Relaxed structures from a DFT study of the CsCl-type RhAl(110) / 7 atomic planes of N-terminated rock-salt TiN(111) / CsCl-type RhAl(110) junction

They can include metastable forms and reference structures, such as a clean host or a free molecule. Learned potentials proposed many of the starting structures, and made any amorphous part.

The stack (Al60N40Rh60Ti30), relaxed in r2SCAN under constraints:
190
Lattice="5.1671 0 0 0 14.7156 0 0 0 41" pbc="T T F"
Rh 1.722 1.226 6.5
Al 4.306 1.226 6.5
Rh 0 3.679 6.5
Al 2.584 3.679 6.5
Al 0.861 6.132 6.5
Rh 3.445 6.132 6.5
Rh 1.722 8.584 6.5
Al 4.306 8.584 6.5
Rh 0 11.037 6.5
Al 2.584 11.037 6.5
Al 0.861 13.489 6.5
Rh 3.445 13.489 6.5
Rh 0 0 8.598
Al 2.584 0 8.598
Al 0.861 2.453 8.598
Rh 3.445 2.453 8.598
Rh 1.722 4.905 8.598
Al 4.306 4.905 8.598
Rh 0 7.358 8.598
Al 2.584 7.358 8.598
Al 0.861 9.81 8.598
Rh 3.445 9.81 8.598
Rh 1.722 12.263 8.598
Al 4.306 12.263 8.598
Rh 1.71 1.218 10.671
Al 4.306 1.22 10.695
Rh 0.009 3.685 10.667
Al 2.584 3.686 10.703
Al 0.87 6.137 10.708
Rh 3.455 6.138 10.696
Rh 1.722 8.576 10.682
Al 4.314 8.581 10.717
Rh 0.007 11.039 10.688
Al 2.576 11.035 10.703
Al 0.852 13.488 10.709
Rh 3.436 13.487 10.667
Rh 3.449 2.448 12.726
Rh 3.437 9.809 12.741
Al 2.579 14.705 12.746
Al 0.859 2.445 12.752
Rh 1.707 4.914 12.797
Al 4.314 4.89 12.77
Rh 0.055 7.364 12.826
Al 2.62 7.352 12.826
Al 0.882 9.808 12.813
Rh 1.721 12.277 12.809
Al 4.277 12.293 12.753
Rh 5.139 14.706 12.803
Rh 1.801 1.207 14.705
Rh 5.164 3.587 14.736
Rh 4.998 11.093 14.721
Rh 3.519 6.006 14.77
Rh 1.827 8.609 14.83
Rh 3.396 13.54 14.785
Al 2.554 3.647 14.904
Al 4.367 8.595 14.895
Al 4.356 1.201 15.119
Al 0.907 6.097 15.14
Al 2.418 11.124 15.08
Al 0.825 13.514 15.089
N 2.1 12.807 16.506
N 4.731 14.319 16.487
N 4.654 2.532 16.601
N 4.72 5.59 16.6
N 1.973 6.975 16.603
N 2.129 9.966 16.642
N 2.159 1.094 16.733
N 2.129 4.009 16.716
N 4.617 8.432 16.748
N 4.669 11.4 16.74
Ti 0.376 4.003 17.628
Ti 2.99 5.525 17.591
Ti 0.364 9.938 17.586
Ti 2.985 14.314 17.627
Ti 0.461 1.104 17.67
Ti 2.906 8.452 17.669
Ti 2.973 2.559 17.811
Ti 0.345 6.981 17.847
Ti 2.991 11.4 17.799
Ti 0.364 12.848 17.804
N 3.853 1.076 18.991
N 1.232 2.56 18.981
N 3.844 4.052 18.979
N 1.236 5.499 19.005
N 3.778 6.967 18.996
N 1.218 8.46 18.996
N 3.809 9.91 19.01
N 1.231 11.381 19
N 3.828 12.873 18.976
N 1.277 14.329 18.969
Ti 2.077 1.082 20.208
Ti 4.731 2.569 20.213
Ti 2.1 4.032 20.216
Ti 4.635 5.495 20.218
Ti 2.122 6.982 20.224
Ti 4.68 8.46 20.239
Ti 2.026 9.904 20.215
Ti 4.683 11.39 20.216
Ti 2.174 12.876 20.216
Ti 4.687 14.32 20.193
N 0.421 1.097 21.436
N 2.963 2.565 21.427
N 0.347 6.988 21.44
N 2.969 11.398 21.431
N 0.39 12.87 21.421
N 2.982 14.32 21.436
N 0.356 4.012 21.453
N 2.967 5.504 21.451
N 2.922 8.451 21.463
N 0.371 9.907 21.456
Ti 3.855 1.083 22.585
Ti 1.227 5.505 22.621
Ti 3.835 9.932 22.628
Ti 1.208 11.38 22.631
Ti 1.21 2.54 22.841
Ti 3.823 4.06 22.803
Ti 3.739 6.96 22.761
Ti 1.214 8.465 22.805
Ti 3.836 12.842 22.847
Ti 1.293 14.328 22.763
N 2.071 4.055 23.716
N 2.041 6.97 23.699
N 4.698 11.38 23.692
N 4.749 14.348 23.683
N 2.227 1.089 23.828
N 4.647 2.474 23.832
N 4.713 5.532 23.83
N 2.07 12.814 23.789
N 4.636 8.46 23.945
N 2.099 9.973 23.926
Al 3.291 1.966 25.291
Al 5.009 6.863 25.313
Al 3.373 9.265 25.343
Al 1.78 11.654 25.35
Al 1.643 4.417 25.528
Al 4.999 14.184 25.536
Rh 0.802 9.238 25.646
Rh 2.372 14.169 25.601
Rh 0.678 2.058 25.662
Rh 4.201 4.476 25.695
Rh 2.397 6.856 25.727
Rh 4.368 11.686 25.71
Al 1.578 0.711 27.605
Rh 4.143 0.699 27.606
Rh 2.492 3.149 27.634
Rh 4.226 8.073 27.629
Rh 2.477 10.502 27.622
Al 3.317 12.97 27.619
Al 5.051 3.174 27.662
Rh 0.749 5.615 27.706
Al 3.339 5.618 27.68
Al 1.619 8.074 27.686
Al 5.088 10.486 27.679
Rh 0.761 12.969 27.691
Rh 0.744 1.925 29.736
Al 3.328 1.926 29.724
Al 1.614 4.377 29.729
Al 5.06 6.843 29.737
Al 3.347 9.291 29.723
Al 1.622 11.743 29.729
Rh 4.191 11.739 29.744
Al 5.052 14.198 29.715
Rh 4.189 4.378 29.764
Rh 2.488 6.845 29.761
Rh 0.762 9.292 29.765
Rh 2.477 14.202 29.75
Al 1.615 0.705 31.833
Rh 4.198 0.705 31.833
Rh 2.476 3.158 31.833
Al 5.06 3.158 31.833
Rh 0.754 5.61 31.833
Al 3.337 5.61 31.833
Al 1.615 8.063 31.833
Rh 4.198 8.063 31.833
Rh 2.476 10.516 31.833
Al 5.06 10.516 31.833
Rh 0.754 12.968 31.833
Al 3.337 12.968 31.833
Rh 0.754 1.932 33.932
Al 3.337 1.932 33.932
Al 1.615 4.384 33.932
Rh 4.198 4.384 33.932
Rh 2.476 6.837 33.932
Al 5.06 6.837 33.932
Rh 0.754 9.289 33.932
Al 3.337 9.289 33.932
Al 1.615 11.742 33.932
Rh 4.198 11.742 33.932
Rh 2.476 14.195 33.932
Al 5.06 14.195 33.932

The stack (Al60N40Rh60Ti30), relaxed in r2SCAN under constraints:
190
Lattice="5.1671 0 0 0 14.7156 0 0 0 41" pbc="T T F"
Rh 1.722 1.226 6.5
Al 4.306 1.226 6.5
Rh 0 3.679 6.5
Al 2.584 3.679 6.5
Al 0.861 6.132 6.5
Rh 3.445 6.132 6.5
Rh 1.722 8.584 6.5
Al 4.306 8.584 6.5
Rh 0 11.037 6.5
Al 2.584 11.037 6.5
Al 0.861 13.489 6.5
Rh 3.445 13.489 6.5
Rh 0 0 8.598
Al 2.584 0 8.598
Al 0.861 2.453 8.598
Rh 3.445 2.453 8.598
Rh 1.722 4.905 8.598
Al 4.306 4.905 8.598
Rh 0 7.358 8.598
Al 2.584 7.358 8.598
Al 0.861 9.81 8.598
Rh 3.445 9.81 8.598
Rh 1.722 12.263 8.598
Al 4.306 12.263 8.598
Rh 1.708 1.217 10.671
Al 4.304 1.22 10.695
Rh 0.009 3.685 10.665
Al 2.584 3.685 10.7
Al 0.87 6.138 10.704
Rh 3.454 6.138 10.691
Rh 1.722 8.58 10.684
Al 4.314 8.584 10.717
Rh 0.007 11.04 10.691
Al 2.575 11.037 10.705
Al 0.85 13.489 10.712
Rh 3.434 13.488 10.669
Rh 3.447 2.449 12.721
Rh 3.436 9.812 12.748
Al 0.857 2.445 12.752
Rh 1.706 4.916 12.79
Al 4.311 4.89 12.764
Al 2.623 7.349 12.814
Rh 0.052 7.364 12.822
Al 0.882 9.809 12.826
Rh 1.717 12.278 12.813
Al 4.272 12.299 12.758
Al 2.579 14.706 12.751
Rh 5.137 14.708 12.809
Rh 1.807 1.218 14.707
Rh 5.154 3.592 14.728
Rh 4.996 11.114 14.729
Rh 3.517 6.006 14.768
Rh 1.861 8.565 14.832
Rh 3.384 13.544 14.796
Al 2.544 3.654 14.9
Al 4.391 8.606 14.894
Al 4.365 1.205 15.134
Al 0.899 6.091 15.124
Al 2.424 11.103 15.062
Al 0.822 13.528 15.09
N 2.09 12.845 16.531
N 4.719 14.342 16.491
N 4.645 2.55 16.611
N 4.704 5.612 16.594
N 1.958 7.011 16.582
N 2.105 10.001 16.647
N 2.128 1.113 16.746
N 2.117 4.028 16.714
N 4.616 8.469 16.749
N 4.663 11.434 16.75
Ti 0.363 4.033 17.605
Ti 2.976 5.545 17.621
Ti 2.888 8.48 17.618
Ti 0.335 9.976 17.646
Ti 0.429 1.119 17.72
Ti 2.971 14.35 17.661
Ti 2.957 2.572 17.784
Ti 0.339 6.999 17.821
Ti 2.968 11.433 17.808
Ti 0.374 12.874 17.781
N 3.83 1.105 18.992
N 1.219 2.588 19.001
N 3.826 4.072 18.978
N 1.219 5.518 18.975
N 3.77 7.006 18.985
N 1.222 8.485 19.005
N 3.811 9.944 19.006
N 1.227 11.417 19.009
N 3.824 12.899 19.008
N 1.251 14.365 18.988
Ti 2.114 1.089 20.241
Ti 4.672 2.588 20.218
Ti 2.066 4.093 20.196
Ti 4.672 5.521 20.221
Ti 2.091 6.992 20.214
Ti 4.635 8.478 20.206
Ti 2.088 9.949 20.224
Ti 4.715 11.423 20.233
Ti 2.088 12.906 20.227
Ti 4.676 14.376 20.216
N 2.961 2.594 21.436
N 0.35 4.075 21.441
N 2.93 5.531 21.445
N 0.357 7 21.431
N 2.95 8.481 21.432
N 0.369 9.954 21.44
N 2.956 11.415 21.437
N 0.353 1.11 21.461
N 0.412 12.893 21.457
N 2.961 14.381 21.464
Ti 1.224 2.611 22.648
Ti 3.84 12.901 22.619
Ti 3.751 4.063 22.714
Ti 3.804 7.02 22.651
Ti 1.213 8.462 22.654
Ti 3.819 1.157 22.838
Ti 1.213 5.548 22.78
Ti 3.845 9.922 22.79
Ti 1.29 11.421 22.832
Ti 1.202 14.358 22.818
N 2.064 1.159 23.733
N 2.05 4.067 23.693
N 4.676 8.461 23.693
N 4.727 11.429 23.691
N 4.703 2.643 23.827
N 2.08 9.893 23.795
N 4.643 14.294 23.843
N 4.631 5.564 23.948
N 2.1 7.032 23.875
N 2.224 12.892 23.857
Al 4.981 4.027 25.298
Al 3.361 6.423 25.343
Al 3.26 13.875 25.305
Al 1.736 8.914 25.443
Al 1.625 1.581 25.538
Rh 0.811 6.42 25.636
Rh 2.281 11.448 25.622
Al 4.925 11.353 25.551
Rh 4.185 1.646 25.717
Rh 2.368 4.013 25.733
Rh 4.341 8.828 25.71
Rh 0.637 13.95 25.686
Rh 4.205 5.254 27.626
Rh 2.459 7.686 27.634
Al 3.291 10.157 27.614
Al 1.546 12.62 27.644
Rh 4.123 12.599 27.636
Rh 2.463 0.331 27.655
Al 5.026 0.358 27.686
Rh 0.725 2.798 27.723
Al 3.316 2.8 27.693
Al 1.596 5.256 27.685
Al 5.072 7.659 27.684
Rh 0.734 10.151 27.693
Al 1.588 1.563 29.744
Al 5.036 4.027 29.747
Al 3.325 6.472 29.732
Al 1.597 8.924 29.739
Al 5.024 11.378 29.731
Al 3.301 13.825 29.743
Rh 4.163 1.563 29.781
Rh 2.466 4.031 29.772
Rh 0.74 6.473 29.774
Rh 4.167 8.922 29.752
Rh 2.447 11.381 29.762
Rh 0.718 13.827 29.759
Rh 2.451 0.342 31.847
Al 5.034 0.342 31.847
Rh 0.728 2.794 31.847
Al 3.312 2.794 31.847
Al 1.589 5.247 31.847
Rh 4.173 5.247 31.847
Rh 2.451 7.7 31.847
Al 5.034 7.7 31.847
Rh 0.728 10.152 31.847
Al 3.312 10.152 31.847
Al 1.589 12.605 31.847
Rh 4.173 12.605 31.847
Al 1.589 1.568 33.945
Rh 4.173 1.568 33.945
Rh 2.451 4.021 33.945
Al 5.034 4.021 33.945
Rh 0.728 6.473 33.945
Al 3.312 6.473 33.945
Al 1.589 8.926 33.945
Rh 4.173 8.926 33.945
Rh 2.451 11.379 33.945
Al 5.034 11.379 33.945
Rh 0.728 13.831 33.945
Al 3.312 13.831 33.945

The stack (Al59N40Rh59Ti30), relaxed in r2SCAN under constraints:
188
Lattice="5.1671 0 0 0 14.7156 0 0 0 41" pbc="T T F"
Rh 1.722 1.226 6.5
Al 4.306 1.226 6.5
Rh 0 3.679 6.5
Al 2.584 3.679 6.5
Al 0.861 6.132 6.5
Rh 3.445 6.132 6.5
Rh 1.722 8.584 6.5
Al 4.306 8.584 6.5
Rh 0 11.037 6.5
Al 2.584 11.037 6.5
Al 0.861 13.489 6.5
Rh 3.445 13.489 6.5
Rh 0 0 8.598
Al 2.584 0 8.598
Al 0.861 2.453 8.598
Rh 3.445 2.453 8.598
Rh 1.722 4.905 8.598
Al 4.306 4.905 8.598
Rh 0 7.358 8.598
Al 2.584 7.358 8.598
Al 0.861 9.81 8.598
Rh 3.445 9.81 8.598
Rh 1.722 12.263 8.598
Al 4.306 12.263 8.598
Rh 3.442 13.489 10.642
Rh 1.729 1.229 10.669
Al 4.317 1.22 10.694
Al 2.574 3.69 10.71
Rh 5.164 3.689 10.676
Al 0.865 6.133 10.719
Rh 3.449 6.134 10.734
Rh 1.726 8.572 10.675
Al 4.32 8.573 10.711
Al 2.574 11.042 10.692
Rh 5.165 11.037 10.668
Al 0.86 13.491 10.695
Rh 5.157 0.016 12.745
Rh 3.447 2.456 12.729
Rh 3.451 9.805 12.712
Al 4.293 12.329 12.743
Al 0.844 2.451 12.768
Al 0.888 9.818 12.77
Rh 1.731 12.249 12.753
Al 2.593 14.653 12.751
Rh 1.695 4.92 12.859
Al 4.264 4.931 12.861
Rh 0.058 7.345 12.876
Al 2.643 7.336 12.872
Rh 1.825 1.152 14.681
Rh 5.016 11.099 14.683
Al 2.563 3.568 14.818
Rh 5.142 3.606 14.8
Rh 1.787 8.683 14.813
Al 4.335 8.666 14.81
Rh 3.445 13.514 14.792
Al 4.427 1.094 15.037
Al 0.836 6.088 15.047
Al 2.367 11.218 15.066
N 4.756 5.378 16.441
N 1.992 6.842 16.427
N 4.669 14.271 16.445
N 4.657 2.415 16.514
N 2.154 9.855 16.54
N 2.197 12.655 16.464
N 2.164 3.902 16.602
N 4.641 8.283 16.607
N 4.661 11.234 16.644
N 2.138 0.982 16.66
Ti 0.406 12.751 17.379
Ti 3.002 5.393 17.51
Ti 2.91 8.289 17.472
Ti 2.959 14.175 17.545
Ti 0.421 0.947 17.601
Ti 0.401 3.894 17.563
Ti 0.378 9.801 17.571
Ti 2.979 2.412 17.679
Ti 0.349 6.827 17.687
Ti 3 11.253 17.77
N 3.845 0.957 18.897
N 1.246 2.429 18.906
N 3.857 3.919 18.88
N 1.258 5.364 18.858
N 3.804 6.84 18.861
N 1.255 8.313 18.876
N 3.84 9.765 18.894
N 1.248 11.267 18.878
N 3.861 12.746 18.884
N 1.255 14.19 18.855
Ti 2.15 0.964 20.141
Ti 4.709 2.435 20.119
Ti 2.111 3.941 20.095
Ti 4.717 5.368 20.108
Ti 2.126 6.827 20.085
Ti 4.663 8.322 20.087
Ti 2.145 9.767 20.117
Ti 4.763 11.268 20.104
Ti 2.086 12.742 20.092
Ti 4.697 14.207 20.071
N 0.381 0.95 21.34
N 2.988 2.43 21.334
N 0.384 3.924 21.34
N 2.965 5.379 21.344
N 0.391 6.834 21.319
N 2.989 8.319 21.323
N 0.401 9.795 21.313
N 2.982 11.254 21.308
N 0.434 12.734 21.331
N 2.982 14.214 21.331
Ti 3.833 6.869 22.543
Ti 1.24 8.312 22.499
Ti 3.87 12.738 22.487
Ti 1.25 2.443 22.552
Ti 3.775 3.892 22.606
Ti 3.843 0.978 22.715
Ti 1.226 5.385 22.686
Ti 3.869 9.765 22.694
Ti 1.316 11.258 22.687
Ti 1.231 14.186 22.68
N 2.091 0.985 23.607
N 2.081 3.914 23.582
N 4.721 8.305 23.57
N 4.761 11.273 23.57
N 4.732 2.461 23.717
N 2.099 9.74 23.674
N 2.249 12.727 23.727
N 4.669 14.121 23.722
N 4.658 5.391 23.832
N 2.115 6.902 23.813
Al 5.01 3.783 25.203
Al 3.384 6.176 25.238
Al 1.793 8.568 25.224
Al 3.315 13.601 25.191
Al 1.664 1.336 25.423
Al 5.009 11.099 25.424
Rh 0.814 6.157 25.534
Rh 2.381 11.088 25.49
Rh 0.704 13.696 25.54
Rh 4.221 1.392 25.59
Rh 2.401 3.776 25.619
Rh 4.385 8.601 25.594
Rh 2.507 0.066 27.527
Al 5.07 0.09 27.55
Rh 4.24 4.992 27.518
Rh 2.492 7.422 27.507
Al 3.332 9.887 27.503
Al 1.592 12.347 27.493
Rh 4.16 12.335 27.489
Rh 0.763 2.534 27.598
Al 3.354 2.538 27.568
Al 1.631 4.994 27.576
Al 5.103 7.405 27.564
Rh 0.776 9.888 27.578
Al 1.628 1.295 29.618
Rh 2.503 3.764 29.649
Al 5.074 3.762 29.627
Al 3.361 6.21 29.61
Al 1.637 8.662 29.616
Rh 4.206 8.658 29.631
Rh 2.493 11.121 29.636
Al 5.067 11.115 29.602
Rh 0.759 13.558 29.625
Al 3.344 13.56 29.613
Rh 4.204 1.296 29.653
Rh 0.777 6.212 29.653
Rh 2.491 0.076 31.721
Al 5.075 0.076 31.721
Rh 0.769 2.529 31.721
Al 3.352 2.529 31.721
Al 1.63 4.982 31.721
Rh 4.213 4.982 31.721
Rh 2.491 7.434 31.721
Al 5.075 7.434 31.721
Rh 0.769 9.887 31.721
Al 3.352 9.887 31.721
Al 1.63 12.339 31.721
Rh 4.213 12.339 31.721
Al 1.63 1.303 33.82
Rh 4.213 1.303 33.82
Rh 2.491 3.755 33.82
Al 5.075 3.755 33.82
Rh 0.769 6.208 33.82
Al 3.352 6.208 33.82
Al 1.63 8.661 33.82
Rh 4.213 8.661 33.82
Rh 2.491 11.113 33.82
Al 5.075 11.113 33.82
Rh 0.769 13.566 33.82
Al 3.352 13.566 33.82

The stack (Al59N40Rh59Ti30), relaxed in r2SCAN under constraints:
188
Lattice="5.1671 0 0 0 14.7156 0 0 0 41" pbc="T T F"
Rh 1.722 1.226 6.5
Al 4.306 1.226 6.5
Rh 0 3.679 6.5
Al 2.584 3.679 6.5
Al 0.861 6.132 6.5
Rh 3.445 6.132 6.5
Rh 1.722 8.584 6.5
Al 4.306 8.584 6.5
Rh 0 11.037 6.5
Al 2.584 11.037 6.5
Al 0.861 13.489 6.5
Rh 3.445 13.489 6.5
Rh 0 0 8.598
Al 2.584 0 8.598
Al 0.861 2.453 8.598
Rh 3.445 2.453 8.598
Rh 1.722 4.905 8.598
Al 4.306 4.905 8.598
Rh 0 7.358 8.598
Al 2.584 7.358 8.598
Al 0.861 9.81 8.598
Rh 3.445 9.81 8.598
Rh 1.722 12.263 8.598
Al 4.306 12.263 8.598
Rh 0 11.04 10.646
Rh 1.725 1.235 10.665
Al 4.32 1.248 10.714
Rh 0.013 3.694 10.709
Al 2.581 3.696 10.737
Al 0.86 6.108 10.741
Rh 3.437 6.112 10.682
Al 4.304 8.549 10.696
Rh 1.713 8.563 10.665
Al 2.572 11.044 10.679
Al 0.871 13.507 10.686
Rh 3.453 13.504 10.67
Al 0.834 9.812 12.707
Rh 3.423 9.802 12.689
Al 4.308 12.257 12.707
Rh 0.064 0.02 12.776
Al 2.621 0.018 12.769
Rh 3.492 2.46 12.75
Al 2.568 7.3 12.796
Rh 5.129 7.349 12.774
Rh 1.704 12.284 12.766
Al 0.897 2.506 12.863
Rh 1.711 4.893 12.889
Al 4.303 4.899 12.937
Rh 1.726 8.657 14.681
Rh 5.106 10.991 14.68
Rh 3.545 13.406 14.685
Rh 1.891 1.209 14.801
Al 4.376 1.283 14.791
Rh 3.333 6.247 14.898
Al 4.32 8.569 14.918
Al 2.536 11.031 14.858
Al 0.957 13.459 15.164
Al 1.115 4.395 15.307
N 1.896 2.975 16.405
N 4.657 4.404 16.431
N 1.921 5.799 16.436
N 4.485 7.371 16.465
N 4.464 10.259 16.538
N 1.954 11.744 16.546
N 4.594 13.289 16.524
N 1.835 14.66 16.524
N 4.516 1.451 16.622
N 1.969 8.853 16.657
Ti 2.744 1.478 17.457
Ti 2.93 4.367 17.481
Ti 0.231 5.908 17.532
Ti 2.77 7.323 17.538
Ti 2.85 13.236 17.549
Ti 0.203 2.913 17.629
Ti 0.232 8.833 17.555
Ti 0.213 11.723 17.564
Ti 2.81 10.286 17.697
Ti 0.186 14.702 17.718
N 3.648 2.93 18.817
N 1.088 4.41 18.842
N 3.678 5.858 18.807
N 1.083 7.339 18.838
N 1.095 1.47 18.865
N 3.671 8.804 18.888
N 1.068 10.285 18.901
N 3.676 11.784 18.88
N 1.086 13.228 18.893
N 3.636 14.711 18.885
Ti 1.928 5.846 20.04
Ti 1.936 0.019 20.087
Ti 4.521 1.495 20.093
Ti 1.965 2.939 20.065
Ti 4.506 4.406 20.065
Ti 4.556 7.344 20.068
Ti 1.942 8.79 20.099
Ti 4.51 10.3 20.112
Ti 1.954 11.792 20.094
Ti 4.532 13.207 20.132
N 0.226 -0.001 21.321
N 2.778 1.485 21.323
N 0.204 2.938 21.318
N 2.806 4.399 21.291
N 0.235 5.874 21.278
N 2.806 7.348 21.285
N 0.228 8.801 21.306
N 2.838 10.289 21.321
N 0.217 11.774 21.334
N 2.786 13.222 21.34
Ti 3.649 0.002 22.522
Ti 1.081 4.424 22.503
Ti 3.646 5.864 22.483
Ti 1.112 10.287 22.479
Ti 1.006 1.456 22.633
Ti 3.634 2.95 22.642
Ti 1.112 7.323 22.672
Ti 3.732 8.81 22.663
Ti 3.637 11.743 22.721
Ti 1.08 13.257 22.685
N 1.963 5.86 23.546
N 4.477 1.474 23.562
N 4.508 7.289 23.646
N 2.005 8.821 23.557
N 4.496 13.268 23.595
N 1.969 0.026 23.703
N 4.648 10.283 23.722
N 1.903 11.675 23.721
N 1.902 2.955 23.807
N 4.529 4.461 23.78
Al 2.27 1.348 25.194
Al 0.635 3.747 25.206
Al 4.21 6.135 25.207
Al 0.559 11.163 25.187
Al 2.253 8.66 25.408
Al 4.081 13.615 25.411
Rh 3.233 3.719 25.509
Rh 4.788 8.663 25.468
Rh 3.116 11.258 25.535
Rh 4.828 1.341 25.595
Rh 1.633 6.162 25.572
Rh 1.47 13.676 25.572
Rh 1.492 2.556 27.498
Al 2.354 4.969 27.543
Rh 4.91 4.985 27.487
Al 0.581 7.451 27.482
Rh 1.409 9.897 27.477
Al 4.009 9.908 27.48
Rh 4.925 12.347 27.512
Al 2.318 12.373 27.537
Al 0.605 0.104 27.551
Rh 3.182 0.099 27.579
Al 4.052 2.558 27.553
Rh 3.193 7.45 27.557
Al 2.324 1.328 29.608
Rh 4.92 1.329 29.631
Al 0.611 3.775 29.591
Rh 3.195 3.776 29.633
Rh 1.455 6.222 29.612
Al 4.054 6.226 29.597
Al 2.317 8.678 29.585
Rh 4.909 8.684 29.619
Al 0.594 11.123 29.597
Rh 3.176 11.123 29.608
Rh 1.455 13.577 29.636
Al 4.046 13.576 29.602
Al 0.602 0.094 31.704
Rh 3.185 0.094 31.704
Rh 1.463 2.546 31.704
Al 4.046 2.546 31.704
Al 2.324 4.999 31.704
Rh 4.908 4.999 31.704
Al 0.602 7.452 31.704
Rh 3.185 7.452 31.704
Rh 1.463 9.904 31.704
Al 4.046 9.904 31.704
Al 2.324 12.357 31.704
Rh 4.908 12.357 31.704
Al 2.324 1.32 33.802
Rh 4.908 1.32 33.802
Al 0.602 3.773 33.802
Rh 3.185 3.773 33.802
Rh 1.463 6.225 33.802
Al 4.046 6.225 33.802
Al 2.324 8.678 33.802
Rh 4.908 8.678 33.802
Al 0.602 11.131 33.802
Rh 3.185 11.131 33.802
Rh 1.463 13.583 33.802
Al 4.046 13.583 33.802

The stack (Al59N40Rh59Ti30), relaxed in r2SCAN under constraints:
188
Lattice="5.1671 0 0 0 14.7156 0 0 0 41" pbc="T T F"
Rh 1.722 1.226 6.5
Al 4.306 1.226 6.5
Rh 0 3.679 6.5
Al 2.584 3.679 6.5
Al 0.861 6.132 6.5
Rh 3.445 6.132 6.5
Rh 1.722 8.584 6.5
Al 4.306 8.584 6.5
Rh 0 11.037 6.5
Al 2.584 11.037 6.5
Al 0.861 13.489 6.5
Rh 3.445 13.489 6.5
Rh 0 0 8.598
Al 2.584 0 8.598
Al 0.861 2.453 8.598
Rh 3.445 2.453 8.598
Rh 1.722 4.905 8.598
Al 4.306 4.905 8.598
Rh 0 7.358 8.598
Al 2.584 7.358 8.598
Al 0.861 9.81 8.598
Rh 3.445 9.81 8.598
Rh 1.722 12.263 8.598
Al 4.306 12.263 8.598
Rh 1.71 1.217 10.671
Al 4.306 1.219 10.694
Rh 0.008 3.684 10.667
Al 2.584 3.685 10.701
Al 0.869 6.137 10.706
Rh 3.454 6.138 10.695
Rh 1.721 8.577 10.683
Al 4.313 8.583 10.717
Rh 0.007 11.04 10.689
Al 2.576 11.036 10.704
Al 0.851 13.488 10.71
Rh 3.435 13.486 10.668
Rh 3.448 2.446 12.724
Rh 3.437 9.811 12.743
Al 2.579 14.704 12.75
Al 0.858 2.443 12.752
Rh 1.705 4.915 12.791
Al 4.312 4.888 12.768
Rh 0.054 7.362 12.827
Al 2.62 7.352 12.823
Al 0.882 9.809 12.816
Rh 1.72 12.278 12.812
Al 4.276 12.295 12.757
Rh 5.139 14.706 12.804
Rh 1.801 1.204 14.71
Rh 5.161 3.585 14.733
Rh 5 11.098 14.725
Rh 3.509 6 14.771
Rh 1.834 8.604 14.832
Rh 3.397 13.54 14.792
Al 2.549 3.643 14.892
Al 4.37 8.599 14.889
Al 4.357 1.193 15.113
Al 0.9 6.093 15.12
Al 2.419 11.126 15.082
Al 0.828 13.512 15.098
N 2.105 12.801 16.519
N 4.735 14.308 16.5
N 4.661 2.518 16.6
N 4.728 5.58 16.581
N 1.984 6.966 16.578
N 2.128 9.967 16.642
N 2.161 1.077 16.741
N 2.133 3.991 16.708
N 4.627 8.432 16.737
N 4.674 11.399 16.746
Ti 0.387 3.994 17.633
Ti 2.998 5.512 17.586
Ti 2.904 8.449 17.642
Ti 0.359 9.932 17.616
Ti 0.459 1.084 17.663
Ti 2.981 14.306 17.679
Ti 2.986 2.545 17.777
Ti 0.354 6.97 17.819
Ti 2.995 11.393 17.8
Ti 0.373 12.84 17.802
N 3.857 1.065 18.996
N 1.239 2.543 18.991
N 3.842 4.04 18.965
N 1.243 5.486 18.974
N 3.79 6.96 18.98
N 1.23 8.452 18.98
N 3.82 9.906 19.001
N 1.238 11.386 19.018
N 3.839 12.862 19.003
N 1.277 14.322 18.984
Ti 2.103 1.077 20.217
Ti 4.685 2.549 20.213
Ti 2.103 4.053 20.188
Ti 4.679 5.47 20.209
Ti 2.113 6.963 20.195
Ti 4.69 8.465 20.196
Ti 2.062 9.89 20.204
Ti 4.684 11.39 20.246
Ti 2.171 12.864 20.231
Ti 4.722 14.316 20.235
N 0.4 1.083 21.439
N 2.986 2.553 21.426
N 0.376 4.031 21.428
N 2.944 5.475 21.428
N 0.388 6.968 21.409
N 2.935 8.451 21.416
N 0.377 9.895 21.448
N 2.975 11.39 21.459
N 0.392 12.854 21.452
N 2.986 14.329 21.453
Ti 1.248 2.548 22.642
Ti 3.804 6.96 22.6
Ti 1.251 11.384 22.638
Ti 3.831 9.906 22.716
Ti 3.894 1.065 22.777
Ti 3.805 4.013 22.775
Ti 1.237 5.514 22.77
Ti 1.17 8.422 22.764
Ti 1.238 14.323 22.818
Ti 3.854 12.858 22.916
N 2.156 1.095 23.735
N 4.664 5.533 23.679
N 4.626 8.405 23.666
N 2.097 12.827 23.724
N 4.7 14.346 23.726
N 2.055 3.946 23.834
N 2.151 7 23.798
N 4.755 11.337 23.847
N 4.756 2.605 23.862
N 2.093 9.916 23.915
Al 0.762 3.361 25.288
Al 2.53 8.379 25.255
Al 0.845 10.766 25.32
Al 2.546 0.898 25.526
Rh 3.371 3.515 25.536
Al 4.303 5.893 25.489
Rh 3.496 10.757 25.538
Rh 1.693 5.954 25.623
Rh 5.078 8.331 25.662
Rh 1.876 13.131 25.667
Al 0.722 14.47 27.439
Rh 1.656 2.182 27.486
Al 4.28 2.152 27.472
Rh 5.165 4.603 27.546
Rh 1.75 9.554 27.543
Al 2.568 4.643 27.574
Al 0.85 7.094 27.608
Rh 3.426 7.089 27.628
Al 4.3 9.583 27.591
Rh 0.022 11.998 27.558
Al 2.652 11.97 27.598
Rh 3.374 14.487 27.605
Al 2.554 0.961 29.626
Rh 5.153 0.968 29.635
Al 0.844 3.399 29.635
Al 4.29 5.852 29.643
Al 0.854 10.79 29.621
Al 4.298 13.228 29.63
Rh 3.429 3.403 29.652
Rh 1.696 5.851 29.674
Al 2.569 8.326 29.652
Rh 5.164 8.33 29.67
Rh 3.437 10.77 29.683
Rh 1.696 13.222 29.672
Rh 1.706 2.185 31.742
Al 4.29 2.185 31.742
Al 2.567 4.638 31.742
Rh 5.151 4.638 31.742
Al 0.845 7.091 31.742
Rh 3.428 7.091 31.742
Rh 1.706 9.543 31.742
Al 4.29 9.543 31.742
Al 2.567 11.996 31.742
Rh 5.151 11.996 31.742
Al 0.845 14.448 31.742
Rh 3.428 14.448 31.742
Al 2.567 0.959 33.84
Rh 5.151 0.959 33.84
Al 0.845 3.412 33.84
Rh 3.428 3.412 33.84
Rh 1.706 5.864 33.84
Al 4.29 5.864 33.84
Al 2.567 8.317 33.84
Rh 5.151 8.317 33.84
Al 0.845 10.77 33.84
Rh 3.428 10.77 33.84
Rh 1.706 13.222 33.84
Al 4.29 13.222 33.84
